Relaxed structures: Pnma CaH2(001) on 4H SiC(0001)A

3 cells of CaH2(001) on 8 of SiC(0001)A, with [100] along [11-20]; the film is strained by +4.5% and +0.2% in the plane and −0.6% along its normal. The learned potential PET-MAD placed the film on the substrate, for up to three pairs of terminations. DFT then relaxed up to 6 Å on each side of the interface, with the rest of the substrate held and the rest of the film rigid, and the same atoms of each slab alone.

The strained slab of Pnma CaH2(001) alone (36 Ca and 72 H atoms), relaxed in r2SCAN+rVV10:
108
Lattice="6.1479 0 0 0 10.6485 0 0 0 32" pbc="T T F"
H 4.692 1.839 6.628
H 4.692 5.388 6.628
H 4.692 8.937 6.628
H 2.125 0.064 7.03
H 2.125 3.613 7.03
H 2.126 7.163 7.03
Ca 6.004 0.064 7.101
Ca 6.004 3.613 7.101
Ca 6.005 7.163 7.101
H 0.573 1.839 8.19
H 0.573 5.388 8.19
H 0.573 8.938 8.19
Ca 2.859 1.839 8.289
Ca 2.859 5.388 8.289
Ca 2.86 8.938 8.289
H 4.615 0.064 8.889
H 4.615 3.614 8.889
H 4.615 7.163 8.889
H 1.529 0.064 9.785
H 1.53 3.613 9.785
H 1.53 7.163 9.785
Ca 5.899 1.838 10.268
Ca 5.899 5.388 10.268
Ca 5.899 8.938 10.268
H 3.569 1.841 10.469
H 3.569 5.39 10.469
H 3.569 8.94 10.468
H 5.3 0.063 11.468
H 5.3 3.613 11.468
H 5.3 7.162 11.468
Ca 2.99 0.067 11.706
Ca 2.99 3.616 11.706
Ca 2.99 7.166 11.706
H 1.198 1.833 12.12
H 1.198 5.383 12.12
H 1.198 8.932 12.12
H 4.268 1.835 13.137
H 4.268 5.384 13.137
H 4.268 8.934 13.137
Ca 6.064 0.07 13.554
Ca 6.064 3.619 13.554
Ca 6.064 7.169 13.554
H 2.239 0.06 13.824
H 2.239 3.609 13.824
H 2.239 7.159 13.824
H 0.507 1.844 14.794
H 0.507 5.394 14.794
H 0.507 8.943 14.794
Ca 2.83 1.836 15.066
Ca 2.83 5.385 15.066
Ca 2.83 8.935 15.066
H 4.626 0.071 15.483
H 4.626 3.621 15.483
H 4.626 7.17 15.483
H 1.551 0.071 16.497
H 1.551 3.62 16.497
H 1.551 7.17 16.497
Ca 5.905 1.835 16.914
Ca 5.905 5.385 16.914
Ca 5.905 8.934 16.914
H 3.582 1.843 17.184
H 3.582 5.392 17.184
H 3.582 8.942 17.184
H 5.313 0.062 18.156
H 5.313 3.611 18.156
H 5.313 7.161 18.156
Ca 2.99 0.067 18.426
Ca 2.99 3.616 18.426
Ca 2.99 7.166 18.426
H 1.198 1.833 18.84
H 1.198 5.383 18.84
H 1.198 8.932 18.84
H 4.268 1.835 19.857
H 4.268 5.384 19.857
H 4.268 8.934 19.857
Ca 6.064 0.07 20.274
Ca 6.064 3.619 20.274
Ca 6.064 7.169 20.274
H 2.239 0.06 20.544
H 2.239 3.609 20.544
H 2.239 7.159 20.544
H 0.505 1.843 21.493
H 0.505 5.392 21.493
H 0.505 8.942 21.493
Ca 2.834 1.837 21.732
Ca 2.834 5.386 21.732
Ca 2.834 8.936 21.732
H 4.61 0.065 22.175
H 4.61 3.615 22.175
H 4.61 7.164 22.175
H 1.541 0.064 23.089
H 1.541 3.614 23.089
H 1.541 7.163 23.089
Ca 5.945 1.838 23.692
Ca 5.945 5.387 23.692
Ca 5.945 8.937 23.692
H 3.662 1.838 23.786
H 3.662 5.388 23.786
H 3.662 8.937 23.786
Ca 2.937 0.063 24.891
H 5.209 0.063 24.943
Ca 2.937 3.613 24.891
H 5.209 3.613 24.943
Ca 2.937 7.162 24.891
H 5.209 7.162 24.943
H 1.643 1.839 25.367
H 1.643 5.388 25.367
H 1.643 8.938 25.367

The interface (80 C, 36 Ca, 72 H and 80 Si atoms), relaxed in r2SCAN+rVV10:
268
Lattice="6.1479 0 0 0 10.6485 0 0 0 57.6" pbc="T T F"
Si 3.072 1.773 6.684
Si 6.146 7.097 6.684
C 1.63 0.942 7.611
C 4.512 0.941 7.609
C 3.071 3.441 7.606
C 1.438 6.265 7.609
C 4.704 6.266 7.611
C 6.145 8.765 7.606
C 6.144 3.549 7.745
C 3.07 8.873 7.745
Si 6.145 -0.001 7.955
Si 3.071 5.324 7.955
Si 1.448 2.712 8.302
Si 4.692 2.71 8.304
Si 6.145 5.225 8.304
Si 1.619 8.034 8.304
Si 4.522 8.036 8.302
Si 3.071 10.549 8.304
C 6.147 -0.001 10.011
C 3.073 5.324 10.011
C 3.073 0.009 10.182
C 1.545 2.656 10.181
C 4.6 2.656 10.181
C 6.147 5.333 10.182
C 1.526 7.98 10.181
C 4.619 7.981 10.181
Si 6.147 1.761 10.748
Si 1.548 4.443 10.748
Si 4.598 4.443 10.748
Si 3.073 7.085 10.748
Si 1.524 9.767 10.748
Si 4.622 9.767 10.748
Si 3.073 1.773 10.781
Si -0.001 7.098 10.781
C 0 1.775 12.651
C 3.074 1.775 12.651
C 1.537 4.437 12.651
C 4.611 4.437 12.651
C 0 7.099 12.651
C 3.074 7.099 12.651
C 1.537 9.761 12.651
C 4.611 9.761 12.651
Si 0 0 13.274
Si 3.074 0 13.274
Si 1.537 2.662 13.274
Si 4.611 2.662 13.274
Si 0 5.324 13.274
Si 3.074 5.324 13.274
Si 1.537 7.986 13.274
Si 4.611 7.986 13.274
C 0 0 15.159
C 3.074 0 15.159
C 1.537 2.662 15.159
C 4.611 2.662 15.159
C 0 5.324 15.159
C 3.074 5.324 15.159
C 1.537 7.986 15.159
C 4.611 7.986 15.159
Si 1.537 0.887 15.79
Si 4.611 0.887 15.79
Si 0 3.549 15.79
Si 3.074 3.549 15.79
Si 1.537 6.212 15.79
Si 4.611 6.212 15.79
Si 0 8.874 15.79
Si 3.074 8.874 15.79
C 1.537 0.887 17.682
C 4.611 0.887 17.682
C 0 3.549 17.682
C 3.074 3.549 17.682
C 1.537 6.212 17.682
C 4.611 6.212 17.682
C 0 8.874 17.682
C 3.074 8.874 17.682
Si 0 0 18.305
Si 3.074 0 18.305
Si 1.537 2.662 18.305
Si 4.611 2.662 18.305
Si 0 5.324 18.305
Si 3.074 5.324 18.305
Si 1.537 7.986 18.305
Si 4.611 7.986 18.305
C 0 0 20.191
C 3.074 0 20.191
C 1.537 2.662 20.191
C 4.611 2.662 20.191
C 0 5.324 20.191
C 3.074 5.324 20.191
C 1.537 7.986 20.191
C 4.611 7.986 20.191
Si 0 1.775 20.822
Si 3.074 1.775 20.822
Si 1.537 4.437 20.822
Si 4.611 4.437 20.822
Si 0 7.099 20.822
Si 3.074 7.099 20.822
Si 1.537 9.761 20.822
Si 4.611 9.761 20.822
C 0 1.775 22.713
C 3.074 1.775 22.713
C 1.537 4.437 22.713
C 4.611 4.437 22.713
C 0 7.099 22.713
C 3.074 7.099 22.713
C 1.537 9.761 22.713
C 4.611 9.761 22.713
Si 0 0 23.337
Si 3.074 0 23.337
Si 1.537 2.662 23.337
Si 4.611 2.662 23.337
Si 0 5.324 23.337
Si 3.074 5.324 23.337
Si 1.537 7.986 23.337
Si 4.611 7.986 23.337
C 0 0 25.222
C 3.074 0 25.222
C 1.537 2.662 25.222
C 4.611 2.662 25.222
C 0 5.324 25.222
C 3.074 5.324 25.222
C 1.537 7.986 25.222
C 4.611 7.986 25.222
Si 3.079 3.55 25.842
Si 1.529 6.207 25.846
Si 1.538 0.881 25.86
Si 4.611 0.883 25.858
Si 0 3.552 25.85
Si 4.615 6.216 25.863
Si 3.084 8.874 25.856
Si 6.141 8.877 25.857
C 1.543 0.875 27.728
C 0.006 3.544 27.75
C 3.095 3.552 27.728
C 1.512 6.208 27.737
C 4.615 6.215 27.741
C 4.611 0.878 27.762
C 3.095 8.866 27.755
C 6.144 8.878 27.757
Si 4.621 2.649 28.331
Si 1.563 2.667 28.35
Si 3.051 5.332 28.346
Si 1.543 7.993 28.303
Si 6.143 5.303 28.413
Si 4.627 7.989 28.435
Si 3.081 10.63 28.416
Si 6.145 10.644 28.415
C 1.591 2.658 30.168
C 3.035 5.357 30.171
C 1.553 8.001 30.189
C 0.027 0.018 30.281
C 4.631 2.638 30.321
C 6.082 5.303 30.329
C 3.058 10.626 30.281
C 4.642 7.932 30.355
Si 4.51 4.477 30.635
Si 3.019 1.718 30.687
Si 0.136 1.761 30.661
Si 0.043 7.072 30.678
Si 3.081 7.08 30.674
Si 1.531 9.791 30.732
Ca 1.586 4.391 31.739
Ca 4.625 9.779 31.878
H 4.062 4.407 32.219
H 2.895 1.8 32.3
H 0.415 1.907 32.266
H 0.435 7.047 32.258
H 2.861 7.061 32.282
H 1.478 9.683 32.366
Ca 4.801 6.286 33.097
Ca 4.779 2.605 33.15
H 5.253 0.552 33.733
H 5.745 4.441 33.817
H 5.244 8.313 33.755
Ca 1.407 0.83 34.197
Ca 1.428 8.003 34.188
H 2.97 9.757 34.545
H 3.291 2.435 34.721
H 3.338 6.376 34.708
H 6.077 2.351 35.303
H 6.099 6.5 35.309
H 0.274 9.75 35.522
Ca 4.472 0.809 35.966
Ca 4.455 4.432 35.997
Ca 4.485 8.029 35.964
H 2.181 7.968 36.246
H 2.168 0.875 36.25
H 2.192 4.424 36.275
H 3.935 2.623 37.192
H 3.935 6.222 37.196
H 3.903 9.743 37.2
Ca 1.606 2.649 37.442
Ca 1.606 6.199 37.442
Ca 1.606 9.748 37.442
H 5.961 0.866 37.856
H 5.961 4.415 37.856
H 5.961 7.965 37.856
H 2.884 0.868 38.873
H 2.884 4.417 38.873
H 2.884 7.967 38.873
Ca 4.679 2.652 39.291
Ca 4.679 6.202 39.291
Ca 4.679 9.751 39.291
H 0.855 2.642 39.56
H 0.855 6.191 39.56
H 0.855 9.741 39.56
H 5.27 0.877 40.53
H 5.27 4.427 40.53
H 5.27 7.976 40.53
Ca 1.445 0.869 40.802
Ca 1.445 4.418 40.802
Ca 1.445 7.968 40.802
H 3.241 2.654 41.219
H 3.241 6.203 41.219
H 3.241 9.753 41.219
H 0.167 2.653 42.233
H 0.167 6.202 42.233
H 0.167 9.752 42.233
Ca 4.521 0.868 42.65
Ca 4.521 4.418 42.65
Ca 4.521 7.967 42.65
H 2.198 0.876 42.92
H 2.198 4.425 42.92
H 2.198 7.975 42.92
H 3.929 2.644 43.893
H 3.929 6.194 43.893
H 3.929 9.743 43.893
Ca 1.606 2.649 44.162
Ca 1.606 6.199 44.162
Ca 1.606 9.748 44.162
H 5.961 0.866 44.576
H 5.961 4.415 44.576
H 5.961 7.965 44.576
H 2.884 0.868 45.594
H 2.884 4.417 45.594
H 2.884 7.967 45.594
Ca 4.679 2.652 46.011
Ca 4.679 6.202 46.011
Ca 4.679 9.751 46.011
H 0.855 2.642 46.28
H 0.855 6.191 46.28
H 0.855 9.741 46.28
H 5.269 0.876 47.23
H 5.269 4.425 47.23
H 5.269 7.975 47.23
Ca 1.449 0.87 47.468
Ca 1.449 4.419 47.468
Ca 1.449 7.969 47.468
H 3.226 2.648 47.911
H 3.226 6.197 47.911
H 3.226 9.747 47.911
H 0.157 2.646 48.825
H 0.157 6.196 48.825
H 0.157 9.745 48.825
Ca 4.56 0.871 49.428
Ca 4.56 4.42 49.428
Ca 4.56 7.97 49.428
H 2.277 0.871 49.522
H 2.277 4.42 49.522
H 2.277 7.97 49.522
Ca 1.552 2.646 50.627
Ca 1.552 6.195 50.627
Ca 1.552 9.745 50.627
H 3.824 2.646 50.679
H 3.824 6.195 50.679
H 3.824 9.745 50.679
H 0.259 0.871 51.103
H 0.259 4.421 51.103
H 0.259 7.971 51.103

The interface (80 C, 36 Ca, 72 H and 80 Si atoms), relaxed in r2SCAN+rVV10:
268
Lattice="6.1479 0 0 0 10.6485 0 0 0 57.6" pbc="T T F"
C 0.018 0.01 6.76
C 3.049 0.013 6.765
C 1.536 2.64 6.768
C 3.092 5.334 6.76
C 6.123 5.337 6.765
C 4.61 7.965 6.768
Si 1.532 0.888 7.196
Si 4.606 6.213 7.196
Si 4.608 0.702 7.269
Si 0.149 3.639 7.266
Si 2.921 3.638 7.265
Si 1.534 6.026 7.269
Si 3.223 8.963 7.266
Si 5.995 8.962 7.265
C 1.536 0.887 9.184
C 4.61 0.903 9.178
C 3.088 3.54 9.177
C 6.132 3.542 9.178
C 1.536 6.227 9.178
C 4.61 6.211 9.184
C 0.014 8.864 9.177
C 3.058 8.866 9.178
Si 0.014 0.008 9.762
Si 3.058 0.009 9.763
Si 1.536 2.645 9.762
Si 4.611 2.661 9.771
Si 3.088 5.332 9.762
Si 6.132 5.333 9.763
Si 1.537 7.986 9.771
Si 4.61 7.969 9.762
C 0 0 11.662
C 3.074 0 11.662
C 1.537 2.662 11.662
C 4.611 2.662 11.662
C 0 5.324 11.662
C 3.074 5.324 11.662
C 1.537 7.986 11.662
C 4.611 7.986 11.662
Si 0 1.775 12.292
Si 3.074 1.775 12.292
Si 1.537 4.437 12.292
Si 4.611 4.437 12.292
Si 0 7.099 12.292
Si 3.074 7.099 12.292
Si 1.537 9.761 12.292
Si 4.611 9.761 12.292
C 0 1.775 14.184
C 3.074 1.775 14.184
C 1.537 4.437 14.184
C 4.611 4.437 14.184
C 0 7.099 14.184
C 3.074 7.099 14.184
C 1.537 9.761 14.184
C 4.611 9.761 14.184
Si 0 0 14.807
Si 3.074 0 14.807
Si 1.537 2.662 14.807
Si 4.611 2.662 14.807
Si 0 5.324 14.807
Si 3.074 5.324 14.807
Si 1.537 7.986 14.807
Si 4.611 7.986 14.807
C 0 0 16.693
C 3.074 0 16.693
C 1.537 2.662 16.693
C 4.611 2.662 16.693
C 0 5.324 16.693
C 3.074 5.324 16.693
C 1.537 7.986 16.693
C 4.611 7.986 16.693
Si 1.537 0.887 17.324
Si 4.611 0.887 17.324
Si 0 3.549 17.324
Si 3.074 3.549 17.324
Si 1.537 6.212 17.324
Si 4.611 6.212 17.324
Si 0 8.874 17.324
Si 3.074 8.874 17.324
C 1.537 0.887 19.216
C 4.611 0.887 19.216
C 0 3.549 19.216
C 3.074 3.549 19.216
C 1.537 6.212 19.216
C 4.611 6.212 19.216
C 0 8.874 19.216
C 3.074 8.874 19.216
Si 0 0 19.839
Si 3.074 0 19.839
Si 1.537 2.662 19.839
Si 4.611 2.662 19.839
Si 0 5.324 19.839
Si 3.074 5.324 19.839
Si 1.537 7.986 19.839
Si 4.611 7.986 19.839
C 0 0 21.724
C 3.074 0 21.724
C 1.537 2.662 21.724
C 4.611 2.662 21.724
C 0 5.324 21.724
C 3.074 5.324 21.724
C 1.537 7.986 21.724
C 4.611 7.986 21.724
Si 0 1.775 22.355
Si 3.074 1.775 22.355
Si 1.537 4.437 22.355
Si 4.611 4.437 22.355
Si 0 7.099 22.355
Si 3.074 7.099 22.355
Si 1.537 9.761 22.355
Si 4.611 9.761 22.355
C 0 1.775 24.247
C 3.074 1.775 24.247
C 1.537 4.437 24.247
C 4.611 4.437 24.247
C 0 7.099 24.247
C 3.074 7.099 24.247
C 1.537 9.761 24.247
C 4.611 9.761 24.247
Si 0 0 24.87
Si 3.074 0 24.87
Si 1.537 2.662 24.87
Si 4.611 2.662 24.87
Si 0 5.324 24.87
Si 3.074 5.324 24.87
Si 1.537 7.986 24.87
Si 4.611 7.986 24.87
C 6.138 5.362 26.734
C 1.545 8.002 26.748
C 4.598 7.982 26.742
C 3.067 0.015 26.765
C 6.141 0.006 26.758
C 1.536 2.672 26.784
C 4.593 2.683 26.767
C 3.069 5.313 26.791
Si 6.135 3.599 27.319
Si 1.525 0.894 27.386
Si 4.605 0.912 27.365
Si 1.54 6.233 27.385
Si 4.59 6.226 27.42
Si 3.087 8.879 27.395
Si 6.133 8.854 27.366
Si 3.063 3.553 27.482
C 6.121 3.653 29.151
C 6.119 8.846 29.219
C 1.498 0.88 29.34
C 4.615 0.926 29.254
C 4.576 6.242 29.331
C 1.543 6.262 29.255
C 3.119 8.906 29.286
C 3.053 3.517 29.577
Si 3.102 0.018 29.818
Si 0.003 5.41 29.79
Si 6.087 10.573 29.769
Si 1.327 2.66 29.932
Si 1.552 8.063 29.929
Si 4.778 2.652 29.98
Si 3.028 5.412 30.131
Si 4.631 8.002 30.065
H 5.902 10.434 31.253
H 3.209 0.094 31.363
H 0.094 5.411 31.354
C 6.096 2.498 31.524
H 5.909 3.547 31.827
C 4.678 8.044 31.94
H 3.573 8.212 32.082
Ca 1.286 0.566 32.407
Ca 1.817 4.09 32.611
Ca 0.863 7.581 32.582
H 3.967 4.146 32.786
H 2.409 2.136 33.467
Ca 4.222 6.099 33.61
H 1.936 9.407 33.563
H 1.956 6.002 33.657
Ca 4.671 2.441 33.771
Ca 4.283 9.4 33.944
H 6.026 0.474 34.212
H 0.253 4.049 34.328
H 6.059 7.699 34.615
H 2.942 4.082 35.231
H 3.092 7.74 35.227
H 3.076 0.487 35.261
Ca 1.387 2.342 35.707
Ca 1.251 9.416 35.748
Ca 1.224 5.864 35.753
H 5.159 2.346 35.937
H 5.035 5.849 35.895
H 5.117 9.467 36.024
H 0.702 0.585 36.91
H 0.681 4.084 36.949
H 0.691 7.653 36.972
Ca 4.53 0.563 37.188
Ca 4.53 4.113 37.188
Ca 4.53 7.662 37.188
H 2.738 2.329 37.602
H 2.738 5.879 37.602
H 2.738 9.429 37.602
H 5.808 2.331 38.62
H 5.808 5.881 38.62
H 5.808 9.43 38.62
Ca 1.455 0.566 39.037
Ca 1.455 4.115 39.037
Ca 1.455 7.665 39.037
H 3.779 0.556 39.306
H 3.779 4.106 39.306
H 3.779 7.655 39.306
H 2.047 2.341 40.276
H 2.047 5.89 40.276
H 2.047 9.44 40.276
Ca 4.37 2.332 40.548
Ca 4.37 5.881 40.548
Ca 4.37 9.431 40.548
H 0.018 0.568 40.966
H 0.018 4.117 40.966
H 0.018 7.667 40.966
H 3.091 0.567 41.979
H 3.091 4.117 41.979
H 3.091 7.666 41.979
Ca 1.297 2.332 42.397
Ca 1.297 5.881 42.397
Ca 1.297 9.431 42.397
H 5.122 2.339 42.666
H 5.122 5.889 42.666
H 5.122 9.438 42.666
H 0.705 0.558 43.639
H 0.705 4.108 43.639
H 0.705 7.657 43.639
Ca 4.53 0.563 43.909
Ca 4.53 4.113 43.909
Ca 4.53 7.662 43.909
H 2.738 2.329 44.323
H 2.738 5.879 44.323
H 2.738 9.429 44.323
H 5.808 2.331 45.34
H 5.808 5.881 45.34
H 5.808 9.43 45.34
Ca 1.455 0.566 45.757
Ca 1.455 4.115 45.757
Ca 1.455 7.665 45.757
H 3.779 0.556 46.027
H 3.779 4.106 46.027
H 3.779 7.655 46.027
H 2.045 2.339 46.976
H 2.045 5.889 46.976
H 2.045 9.438 46.976
Ca 4.373 2.333 47.215
Ca 4.373 5.883 47.215
Ca 4.373 9.432 47.215
H 0.002 0.562 47.658
H 0.002 4.111 47.658
H 0.002 7.661 47.658
H 3.081 0.56 48.572
H 3.081 4.11 48.572
H 3.081 7.659 48.572
Ca 1.337 2.334 49.175
Ca 1.337 5.884 49.175
Ca 1.337 9.433 49.175
H 5.202 2.334 49.269
H 5.202 5.884 49.269
H 5.202 9.434 49.269
H 0.601 0.56 50.425
Ca 4.477 0.56 50.373
H 0.601 4.109 50.425
Ca 4.477 4.109 50.373
H 0.601 7.659 50.425
Ca 4.477 7.659 50.373
H 3.183 2.335 50.849
H 3.183 5.885 50.849
H 3.183 9.434 50.849
